Relaxed structures from a DFT study of interstitial H in amorphous InGaZnO4

They can include metastable forms and reference structures, such as a clean host or a free molecule. Learned potentials proposed many of the starting structures, and made any amorphous part.

A periodic cell (24 Ga, 1 H, 24 In, 96 O and 24 Zn atoms, charge -1), relaxed in HSE06:
169
Lattice="12.8387 0 0 0 12.8387 0 0 0 12.8387" pbc="T T T"
O 2.457 6.097 0.187
O 12.69 9.369 0.209
In 12.68 12.578 0.177
In 6.567 12.205 0.302
O 6.645 3.72 0.357
O 9.928 9.721 0.469
O 7.084 9.986 0.497
Zn 3.083 10.565 0.466
Zn 11.362 2.737 0.595
O 9.858 6.637 0.577
In 8.484 8.23 0.616
In 0.817 7.665 0.802
Zn 9.423 11.587 0.777
In 1.636 2.357 0.893
Ga 5.219 2.72 0.874
O 2.765 8.558 0.959
O 5.435 0.94 1.091
O 5.023 6.106 1.089
O 1.543 11.671 1.308
Zn 8.361 3.555 1.42
O 4.796 11.163 1.39
O 12.624 1.489 1.607
Ga 3.443 5.225 1.631
O 11.21 11.905 1.556
Zn 11.57 9.959 1.704
O 7.979 12.277 1.89
Zn 10.925 5.934 2.032
O 10.54 3.966 2.055
O 1.942 4.035 2.159
Zn 4.243 12.77 2.271
O 2.661 1.215 2.411
O 12.779 6.61 2.384
In 6.237 9.921 2.448
O 4.59 3.604 2.455
O 7.67 8.214 2.557
O 7.664 5.156 2.716
Zn 6.123 6.747 2.651
O 7.514 2.322 2.768
Ga 3.154 8.158 2.793
Ga 1.712 12.463 2.943
Zn 11.691 0.355 2.986
O 2.904 6.338 3.064
O 4.921 8.438 3.116
Ga 8.255 0.725 3.162
O 1.758 9.097 3.468
O 11.366 9.268 3.514
In 6.306 3.827 3.63
O 10.108 1.323 3.655
In 2.987 2.837 3.683
Ga 10.667 3.134 3.67
O 10.099 6.597 3.66
Zn 9.32 8.363 3.713
In 0.817 5.205 3.765
Zn 0.079 8.138 3.876
O 3.211 11.925 3.954
O 0.355 12.713 4.084
Ga 8.732 5.532 4.167
O 5.471 5.747 4.265
O 12.313 3.576 4.383
O 6.065 10.552 4.398
O 8.08 12.624 4.725
O 9.31 3.82 4.761
O 2.437 4.415 4.878
Ga 3.692 5.808 4.918
Zn 2.243 10.288 4.883
O 4.196 1.935 5.036
H 10.856 6.131 5.111
O 0.464 6.766 5.135
Zn 5.058 8.985 5.158
O 9.087 9.448 5.223
Zn 4.093 0.048 5.452
O 3.574 7.536 5.492
In 11.038 10.049 5.497
Zn 9.622 0.459 5.642
O 6.611 3.491 5.62
O 8.099 6.186 5.74
Ga 6.973 11.474 5.669
O 10.993 12.083 5.754
O 10.975 5.793 6.021
O 0.586 10.385 5.965
Ga 8.298 3.36 6.249
O 3.654 10.05 6.24
In 0.133 12.432 6.215
O 5.839 12.814 6.415
In 12.088 3.229 6.485
In 6.181 6.213 6.452
O 4.42 5.108 6.615
O 6.21 8.275 6.568
In 4.744 3.082 6.665
Zn 8.122 8.826 6.747
O 0.529 1.543 6.759
Ga 12.555 6.496 6.834
O 8.569 1.575 6.893
O 2.681 12.7 6.951
O 11.468 8.964 7.191
O 0.443 4.759 7.268
Zn 9.476 6.061 7.286
In 2.974 8.122 7.338
O 7.397 10.652 7.277
Ga 6.911 0.9 7.615
Ga 3.227 11.12 7.678
O 8.645 4.278 7.801
O 0.934 7.7 7.753
Ga 1.966 1.319 7.869
O 3.031 2.788 7.869
Ga 0.227 9.738 7.86
O 6.096 2.476 8.114
O 8.842 7.7 8.22
Zn 5.941 9.672 8.232
O 12.533 11.532 8.215
In 10.15 2.348 8.389
O 11.306 6.404 8.407
In 2.117 4.557 8.456
O 2.074 9.905 8.466
O 6.291 6.032 8.672
O 3.044 6.34 8.664
Zn 10.655 8.374 8.899
O 4.49 8.469 8.852
O 4.512 11.163 8.96
O 7.137 0.087 9.221
O 12.001 3.205 9.338
In 7.023 3.972 9.303
O 10.365 0.51 9.425
Ga 4.702 6.677 9.355
O 1.385 0.782 9.53
Ga 11.812 5.029 9.456
Ga 11.369 11.817 9.572
Ga 0.956 7.553 9.657
O 12.572 8.962 9.778
O 10.001 10.534 9.805
O 0.684 5.722 9.867
O 8.774 2.713 9.993
O 7.1 9.363 10.001
In 8.086 11.289 10.027
Zn 5.35 12.619 9.96
In 7.983 7.352 10.081
Zn 3.493 9.762 10.164
O 2.198 3.591 10.432
O 4.015 1.01 10.645
O 5.34 3.872 10.603
In 0.234 2.138 10.757
O 7.771 5.333 10.835
Ga 2.45 0.047 10.892
Ga 3.867 2.873 10.938
O 10.748 5.094 10.949
O 9.997 7.954 10.878
O 2.072 8.204 10.999
O 4.547 6.5 11.16
In 9.537 1.223 11.299
Zn 0.733 9.954 11.299
O 6.134 11.417 11.305
O 12.133 11.394 11.276
Zn 9.174 4.117 11.393
O 2.436 11.114 11.358
Zn 10.807 9.749 11.534
Ga 6.22 9.452 11.719
In 1.223 5.066 11.769
O 11.534 1.249 11.903
Ga 10.849 6.658 11.88
O 4.425 9.216 11.873
O 7.057 7.633 12.033
O 8.595 12.359 11.951
In 6.046 5.43 12.148
O 1.457 0.934 12.162
O 12.63 6.577 12.247
Ga 3.486 7.61 12.209
O 0.24 3.45 12.499
O 9.432 2.79 12.781
O 3.61 3.062 12.806

A periodic cell (24 Ga, 24 In, 96 O and 24 Zn atoms), relaxed in r2SCAN:
168
Lattice="12.8387 0 0 0 12.8387 0 0 0 12.8387" pbc="T T T"
O 9.469 2.809 0.053
O 12.651 9.42 0.138
In 12.686 12.612 0.141
O 2.475 6.144 0.195
In 6.565 12.209 0.277
O 6.689 3.782 0.366
Zn 3.091 10.607 0.442
O 9.802 6.561 0.546
O 9.937 9.691 0.493
O 7.081 9.996 0.474
Zn 11.405 2.807 0.604
In 8.471 8.215 0.611
In 1.649 2.379 0.849
In 0.807 7.728 0.752
Ga 5.266 2.766 0.886
Zn 9.396 11.527 0.85
O 5.447 0.974 1.046
O 2.767 8.613 0.961
O 5.055 6.149 1.159
O 1.536 11.673 1.282
O 4.797 11.192 1.369
Zn 8.393 3.638 1.487
O 11.211 11.924 1.529
O 12.63 1.519 1.581
Ga 3.47 5.25 1.63
Zn 11.594 9.981 1.693
O 7.945 12.236 1.936
O 10.598 4.045 2.072
O 1.953 4.067 2.115
Zn 10.91 6.021 2.051
Zn 4.256 12.814 2.227
O 2.676 1.218 2.373
O 12.763 6.695 2.355
O 4.614 3.634 2.473
In 6.234 9.954 2.45
O 7.646 8.232 2.568
O 7.505 2.326 2.724
Zn 6.152 6.758 2.73
O 7.712 5.173 2.808
Ga 3.144 8.171 2.793
Ga 1.733 12.464 2.919
Zn 11.716 0.346 2.965
O 2.905 6.342 3.092
O 4.911 8.453 3.149
Ga 8.257 0.741 3.153
O 1.722 9.064 3.488
O 11.334 9.325 3.492
O 10.134 1.309 3.609
Ga 10.762 3.101 3.623
In 2.974 2.844 3.657
In 6.339 3.812 3.675
In 0.841 5.266 3.658
O 10.108 6.688 3.703
Zn 9.302 8.423 3.699
Zn 0 8.153 3.889
O 3.221 11.897 3.929
O 0.39 12.767 4.074
O 12.477 3.471 4.225
Ga 8.898 5.483 4.213
O 5.487 5.725 4.364
O 6.035 10.607 4.409
O 9.398 3.724 4.724
O 8.077 12.7 4.76
O 2.398 4.412 4.879
Zn 2.237 10.287 4.858
O 4.186 1.903 4.994
Ga 3.676 5.782 4.976
O 0.301 6.729 5.113
Zn 5.072 8.996 5.159
O 9.038 9.522 5.205
Zn 4.135 0.012 5.388
In 11.017 10.107 5.478
Zn 9.647 0.525 5.614
O 6.663 3.305 5.637
O 3.613 7.51 5.553
Ga 6.996 11.496 5.665
O 11.015 12.153 5.719
O 8.154 5.699 5.916
O 0.577 10.372 5.941
O 3.661 10.087 6.223
In 0.17 12.442 6.191
In 12.513 3.494 6.322
Ga 8.351 3.58 6.266
O 5.86 0.024 6.424
O 11.154 5.057 6.39
In 6.176 6.208 6.484
O 6.307 8.249 6.477
In 4.797 2.99 6.649
O 4.39 5.037 6.715
O 0.365 1.618 6.828
Ga 12.575 6.423 6.845
Zn 8.178 8.857 6.779
O 8.745 1.681 6.934
O 2.541 12.724 6.855
O 11.398 9.05 7.196
O 0.802 4.882 7.291
O 7.414 10.67 7.283
Zn 9.655 5.96 7.363
In 2.968 8.198 7.354
Ga 7 0.95 7.577
Ga 3.195 11.19 7.639
O 0.919 7.76 7.719
Ga 1.909 1.35 7.839
O 3.078 2.721 7.844
Ga 0.208 9.746 7.84
O 8.799 4.152 7.993
O 6.145 2.481 8.159
O 8.883 7.64 8.16
Zn 5.964 9.777 8.233
O 12.537 11.571 8.193
O 11.382 6.541 8.417
In 2.436 4.606 8.458
O 2.079 9.964 8.469
In 9.901 2.374 8.656
O 6.32 6.079 8.701
O 3.071 6.494 8.762
O 4.556 8.582 8.836
Zn 10.63 8.48 8.915
O 4.495 11.281 8.91
O 11.853 3.209 9.061
O 7.198 0.112 9.181
In 6.981 3.976 9.399
Ga 11.806 5.056 9.39
Ga 4.76 6.809 9.397
O 10.283 0.495 9.489
O 1.349 0.81 9.498
Ga 0.939 7.557 9.634
Ga 11.372 11.835 9.558
O 12.577 9.002 9.761
O 10.038 10.505 9.799
O 0.672 5.721 9.854
Zn 5.395 12.7 9.912
In 7.997 7.352 10.047
O 7.13 9.371 9.977
In 8.125 11.306 10.02
Zn 3.518 9.868 10.135
O 8.58 2.661 10.251
O 2.207 3.602 10.401
O 4.027 1.039 10.628
O 5.277 3.955 10.618
In 0.202 2.201 10.663
Ga 2.453 0.088 10.857
O 10.728 5.043 10.883
O 7.789 5.353 10.865
O 9.995 7.948 10.876
Ga 3.863 2.882 10.969
O 2.026 8.228 11.018
O 4.562 6.574 11.189
Zn 0.754 9.999 11.238
O 6.14 11.443 11.245
O 2.438 11.156 11.331
O 12.144 11.437 11.251
In 9.512 1.196 11.47
Zn 9.136 4.137 11.524
Zn 10.868 9.728 11.569
Ga 6.223 9.473 11.691
In 1.248 5.114 11.754
O 4.413 9.286 11.844
O 11.546 1.319 11.858
Ga 10.824 6.611 11.852
O 7.035 7.645 12.016
O 8.592 12.297 12.007
O 1.453 0.98 12.113
In 6.066 5.519 12.199
Ga 3.465 7.681 12.197
O 12.594 6.568 12.26
O 0.232 3.48 12.426
O 3.63 3.105 12.826
